Relaxed surfaces of ZnV2O6 (Pbcn)

Miller indices refer to the conventional cell with roughly a = 13.5 Å, b = 5.6 Å, c = 4.8 Å. A slab's termination, or an adsorbate's site, needn't be the most stable one. Unless it was free, the lattice is the bulk crystal's, which may come from another functional.

A (010) slab with H added as an adsorbate (1 H, 96 O, 32 V and 16 Zn atoms, net moment 1 μB), relaxed in r2SCAN with the first 48 atoms held:
145
Lattice="9.5559 0 0 0 13.5147 0 0 0 24.6175" pbc="T T F"
O 0.732 4.765 5.262
O 5.507 4.768 5.264
O 1.659 8.732 5.273
O 6.431 8.737 5.265
O 4.502 1.116 6.111
O 9.281 1.119 6.113
O 2.952 3.324 6.123
O 7.73 3.325 6.124
O 4.212 10.181 6.127
O 8.993 10.182 6.127
O 2.661 12.385 6.118
O 7.441 12.386 6.114
V 1.531 4.327 6.551
V 6.308 4.326 6.552
V 0.857 9.177 6.558
V 5.634 9.179 6.554
Zn 1.192 13.51 6.777
Zn 5.973 13.51 6.776
V 3.755 2.135 7.158
V 8.534 2.138 7.16
V 3.409 11.367 7.164
V 8.186 11.366 7.162
O 2.054 5.747 7.413
O 6.83 5.743 7.416
Zn 3.582 6.754 7.437
O 0.33 7.761 7.423
O 5.111 7.761 7.421
Zn 8.36 6.748 7.45
O 0.477 3.305 7.556
O 5.255 3.301 7.554
O 1.908 10.203 7.559
O 6.688 10.202 7.555
O 2.266 1.324 7.701
O 7.044 1.324 7.702
O 0.121 12.183 7.707
O 4.899 12.183 7.704
O 4.603 1.299 8.8
O 9.381 1.304 8.802
O 2.559 12.209 8.805
O 7.336 12.207 8.802
O 2.852 3.361 9.011
O 7.632 3.362 9.009
O 4.373 5.58 8.974
O 9.154 5.579 8.985
O 2.788 7.93 8.977
O 7.566 7.929 8.979
O 4.306 10.153 9.011
O 9.083 10.152 9.013
Zn 1.195 6.752 9.21
Zn 5.969 6.763 9.205
V 1.261 2.209 9.296
V 6.035 2.214 9.296
V 1.124 11.304 9.299
V 5.899 11.293 9.3
V 3.602 4.544 10.046
Zn 3.584 13.507 9.969
Zn 8.358 13.509 9.959
V 8.376 4.543 10.052
V 3.547 8.962 10.056
V 8.354 8.967 10.055
O 0.496 3.401 10.329
O 5.269 3.41 10.332
O 1.887 10.113 10.329
O 6.663 10.096 10.331
O 1.967 1.131 10.355
O 6.74 1.14 10.355
O 0.43 12.386 10.359
O 5.202 12.377 10.362
O 2.167 5.437 10.468
O 6.94 5.437 10.474
O 0.224 8.064 10.463
O 4.99 8.072 10.473
O 4.551 5.446 11.647
O 9.341 5.422 11.628
O 2.59 8.107 11.634
O 7.391 8.046 11.652
O 7.611 12.397 11.701
O 4.349 1.132 11.754
O 9.136 1.138 11.757
O 2.883 3.404 11.779
O 7.662 3.411 11.784
O 4.275 10.108 11.782
O 9.058 10.081 11.789
O 2.81 12.37 11.77
V 5.964 8.949 12.045
V 1.227 4.532 12.057
V 5.983 4.56 12.064
V 1.121 8.994 12.076
Zn 1.193 13.507 12.122
Zn 5.969 13.506 12.129
V 3.649 2.206 12.816
V 8.424 2.212 12.811
V 3.519 11.28 12.814
V 8.244 11.357 12.837
Zn 8.382 6.71 12.852
Zn 3.557 6.794 12.875
O 0.469 3.359 13.099
O 5.247 3.364 13.096
O 1.992 5.577 13.127
O 6.762 5.601 13.143
O 0.385 7.913 13.132
O 5.175 7.93 13.135
O 6.688 10.145 13.069
O 1.911 10.155 13.128
O 2.211 1.299 13.308
O 6.99 1.295 13.301
O 0.199 12.169 13.295
O 4.947 12.217 13.314
O 7.383 12.139 14.335
O 4.651 1.327 14.404
O 9.435 1.319 14.411
O 2.524 12.193 14.449
O 2.868 3.302 14.553
O 7.646 3.298 14.551
Zn 1.186 6.737 14.65
Zn 5.954 6.788 14.647
O 9.093 10.101 14.587
O 4.277 10.171 14.566
O 4.444 5.743 14.694
O 9.193 5.756 14.668
O 2.711 7.747 14.699
O 7.492 7.789 14.843
V 1.366 2.136 14.945
V 6.144 2.135 14.944
V 1.052 11.374 14.918
V 5.734 11.391 14.928
Zn 8.347 13.492 15.304
Zn 3.601 0.015 15.387
V 8.694 4.331 15.543
V 3.923 4.33 15.554
V 3.236 9.162 15.57
V 8.065 9.196 15.619
O 2.11 1.124 16.004
O 6.891 1.107 15.983
O 0.565 3.34 15.97
O 5.344 3.32 15.981
O 1.803 10.161 16.008
O 6.759 10.169 16.017
O 0.264 12.358 15.969
O 5.034 12.393 16.031
O 3.126 4.77 16.846
O 7.905 4.771 16.839
O 4.031 8.72 16.865
O 9.043 8.697 16.991
H 0.216 9.277 17.264

A (010) slab with H added as an adsorbate (1 H, 96 O, 32 V and 16 Zn atoms, net moment 1 μB), relaxed in r2SCAN with the first 48 atoms held:
145
Lattice="9.5559 0 0 0 13.5147 0 0 0 24.6175" pbc="T T F"
O 0.732 4.765 5.262
O 5.507 4.768 5.264
O 1.659 8.732 5.273
O 6.431 8.737 5.265
O 4.502 1.116 6.111
O 9.281 1.119 6.113
O 2.952 3.324 6.123
O 7.73 3.325 6.124
O 4.212 10.181 6.127
O 8.993 10.182 6.127
O 2.661 12.385 6.118
O 7.441 12.386 6.114
V 1.531 4.327 6.551
V 6.308 4.326 6.552
V 0.857 9.177 6.558
V 5.634 9.179 6.554
Zn 1.192 13.51 6.777
Zn 5.973 13.51 6.776
V 3.755 2.135 7.158
V 8.534 2.138 7.16
V 3.409 11.367 7.164
V 8.186 11.366 7.162
O 2.054 5.747 7.413
O 6.83 5.743 7.416
Zn 3.582 6.754 7.437
O 0.33 7.761 7.423
O 5.111 7.761 7.421
Zn 8.36 6.748 7.45
O 0.477 3.305 7.556
O 5.255 3.301 7.554
O 1.908 10.203 7.559
O 6.688 10.202 7.555
O 2.266 1.324 7.701
O 7.044 1.324 7.702
O 0.121 12.183 7.707
O 4.899 12.183 7.704
O 4.603 1.299 8.8
O 9.381 1.304 8.802
O 2.559 12.209 8.805
O 7.336 12.207 8.802
O 2.852 3.361 9.011
O 7.632 3.362 9.009
O 4.373 5.58 8.974
O 9.154 5.579 8.985
O 2.788 7.93 8.977
O 7.566 7.929 8.979
O 4.306 10.153 9.011
O 9.083 10.152 9.013
Zn 1.193 6.754 9.211
Zn 5.965 6.753 9.204
V 1.259 2.213 9.299
V 6.037 2.217 9.296
V 1.125 11.301 9.299
V 5.9 11.301 9.297
Zn 3.577 0.005 9.968
Zn 8.361 0.001 9.962
V 3.558 8.966 10.049
V 8.34 8.965 10.049
V 3.592 4.542 10.053
V 8.382 4.548 10.058
O 0.496 3.4 10.326
O 5.272 3.411 10.335
O 1.888 10.104 10.332
O 6.665 10.104 10.33
O 1.959 1.132 10.359
O 6.737 1.133 10.353
O 0.421 12.377 10.358
O 5.198 12.379 10.358
O 2.162 5.445 10.47
O 6.943 5.442 10.467
O 0.218 8.071 10.472
O 4.996 8.077 10.467
O 9.341 5.414 11.64
O 4.555 5.459 11.646
O 2.604 8.08 11.638
O 7.385 8.077 11.639
O 4.332 1.127 11.735
O 9.135 1.132 11.734
O 7.595 12.375 11.747
O 2.884 3.436 11.804
O 7.665 3.401 11.768
O 4.276 10.113 11.779
O 9.061 10.102 11.784
O 2.803 12.378 11.759
Zn 1.194 0.006 12.136
V 1.253 4.53 12.073
V 5.979 4.56 12.052
V 1.164 8.968 12.066
V 5.952 8.972 12.051
Zn 5.969 13.511 12.111
V 8.443 2.221 12.786
V 3.515 11.303 12.814
V 8.294 11.305 12.813
V 3.672 2.167 12.856
Zn 8.373 6.745 12.854
Zn 3.561 6.776 12.883
O 0.468 3.353 13.105
O 5.26 3.373 13.096
O 1.969 5.6 13.15
O 6.781 5.589 13.125
O 0.395 7.919 13.138
O 5.165 7.94 13.124
O 1.915 10.149 13.103
O 6.693 10.156 13.092
O 2.188 1.335 13.31
O 6.997 1.284 13.286
O 0.173 12.212 13.309
O 4.946 12.225 13.304
O 9.412 1.32 14.401
O 4.54 1.422 14.397
O 2.506 12.195 14.412
O 7.289 12.186 14.401
O 7.686 3.344 14.507
O 4.293 10.217 14.55
O 2.777 3.39 14.626
Zn 5.968 6.766 14.612
O 9.075 10.21 14.556
O 4.434 5.744 14.67
Zn 1.185 6.763 14.686
O 2.721 7.769 14.691
O 7.501 7.771 14.676
O 9.217 5.753 14.81
V 6.234 2.11 14.871
V 5.794 11.384 14.942
V 1.313 2.156 14.962
V 1.021 11.374 14.951
Zn 3.579 0.031 15.312
Zn 8.362 13.499 15.357
V 8.015 9.184 15.549
V 8.641 4.327 15.595
V 3.83 4.403 15.579
V 3.246 9.186 15.552
O 2.079 1.135 15.988
O 6.918 1.124 15.994
O 0.466 3.294 16.042
O 1.824 10.184 15.984
O 6.594 10.192 15.976
O 0.275 12.387 16.006
O 5.047 12.413 15.98
O 5.342 3.447 16.102
H 6.037 3.9 16.638
O 7.661 4.682 16.825
O 3.027 4.968 16.816
O 4.048 8.744 16.84
O 8.808 8.734 16.839

A (010) slab (96 O, 32 V and 16 Zn atoms), relaxed in r2SCAN with the first 48 atoms held:
144
Lattice="9.5559 0 0 0 13.5147 0 0 0 24.6175" pbc="T T F"
O 0.732 4.765 5.262
O 5.507 4.768 5.264
O 1.659 8.732 5.273
O 6.431 8.737 5.265
O 4.502 1.116 6.111
O 9.281 1.119 6.113
O 2.952 3.324 6.123
O 7.73 3.325 6.124
O 4.212 10.181 6.127
O 8.993 10.182 6.127
O 2.661 12.385 6.118
O 7.441 12.386 6.114
V 1.531 4.327 6.551
V 6.308 4.326 6.552
V 0.857 9.177 6.558
V 5.634 9.179 6.554
Zn 1.192 13.51 6.777
Zn 5.973 13.51 6.776
V 3.755 2.135 7.158
V 8.534 2.138 7.16
V 3.409 11.367 7.164
V 8.186 11.366 7.162
O 2.054 5.747 7.413
O 6.83 5.743 7.416
Zn 3.582 6.754 7.437
O 0.33 7.761 7.423
O 5.111 7.761 7.421
Zn 8.36 6.748 7.45
O 0.477 3.305 7.556
O 5.255 3.301 7.554
O 1.908 10.203 7.559
O 6.688 10.202 7.555
O 2.266 1.324 7.701
O 7.044 1.324 7.702
O 0.121 12.183 7.707
O 4.899 12.183 7.704
O 4.603 1.299 8.8
O 9.381 1.304 8.802
O 2.559 12.209 8.805
O 7.336 12.207 8.802
O 2.852 3.361 9.011
O 7.632 3.362 9.009
O 4.373 5.58 8.974
O 9.154 5.579 8.985
O 2.788 7.93 8.977
O 7.566 7.929 8.979
O 4.306 10.153 9.011
O 9.083 10.152 9.013
Zn 1.193 6.755 9.206
Zn 5.967 6.757 9.205
V 1.259 2.214 9.299
V 6.035 2.212 9.296
V 1.124 11.301 9.3
V 5.901 11.3 9.299
Zn 8.358 -0.001 9.968
V 3.598 4.548 10.049
V 3.563 8.963 10.05
Zn 3.58 13.513 9.973
V 8.372 4.545 10.054
V 8.342 8.963 10.051
O 0.493 3.406 10.332
O 5.27 3.406 10.328
O 1.89 10.104 10.331
O 6.667 10.103 10.331
O 1.962 1.135 10.357
O 6.74 1.134 10.355
O 0.422 12.38 10.359
O 5.201 12.379 10.359
O 2.161 5.439 10.467
O 6.936 5.44 10.467
O 0.223 8.073 10.467
O 5 8.074 10.467
O 4.55 5.44 11.64
O 9.327 5.44 11.645
O 2.613 8.075 11.641
O 7.391 8.073 11.643
O 4.351 1.134 11.753
O 9.128 1.135 11.754
O 2.883 3.407 11.779
O 7.66 3.409 11.778
O 4.28 10.108 11.78
O 9.058 10.106 11.78
O 2.812 12.38 11.754
O 7.59 12.379 11.752
Zn 1.192 0 12.138
Zn 5.971 0 12.138
V 1.208 4.549 12.058
V 5.987 4.55 12.059
V 1.176 8.967 12.058
V 5.954 8.967 12.057
V 3.647 2.214 12.811
V 8.426 2.214 12.812
V 3.516 11.301 12.812
V 8.292 11.301 12.812
Zn 3.582 6.757 12.898
Zn 8.359 6.757 12.905
O 0.464 3.362 13.098
O 5.243 3.362 13.097
O 1.987 5.582 13.131
O 6.761 5.583 13.132
O 0.399 7.932 13.13
O 5.175 7.934 13.13
O 1.919 10.153 13.097
O 6.696 10.152 13.097
O 2.213 1.304 13.307
O 6.991 1.304 13.308
O 0.17 12.21 13.308
O 4.95 12.212 13.309
O 4.653 1.328 14.407
O 9.431 1.327 14.406
O 2.508 12.187 14.408
O 7.286 12.186 14.408
O 2.865 3.306 14.553
O 7.644 3.306 14.554
O 4.296 10.209 14.552
O 9.074 10.207 14.555
O 4.441 5.75 14.689
O 9.221 5.748 14.69
Zn 1.193 6.756 14.663
Zn 5.966 6.764 14.664
O 2.721 7.766 14.689
O 7.5 7.764 14.694
V 1.365 2.141 14.948
V 6.143 2.142 14.95
V 5.795 11.373 14.949
V 1.019 11.373 14.95
Zn 3.582 0 15.336
Zn 8.359 -0.001 15.335
V 3.918 4.333 15.553
V 8.696 4.331 15.555
V 3.244 9.182 15.553
V 8.022 9.183 15.557
O 2.111 1.123 15.996
O 6.89 1.123 15.997
O 0.562 3.328 15.983
O 5.339 3.331 15.983
O 1.822 10.184 15.984
O 6.599 10.184 15.981
O 0.272 12.391 15.997
O 5.049 12.391 15.998
O 3.119 4.775 16.841
O 7.898 4.773 16.844
O 4.046 8.738 16.839
O 8.82 8.746 16.846
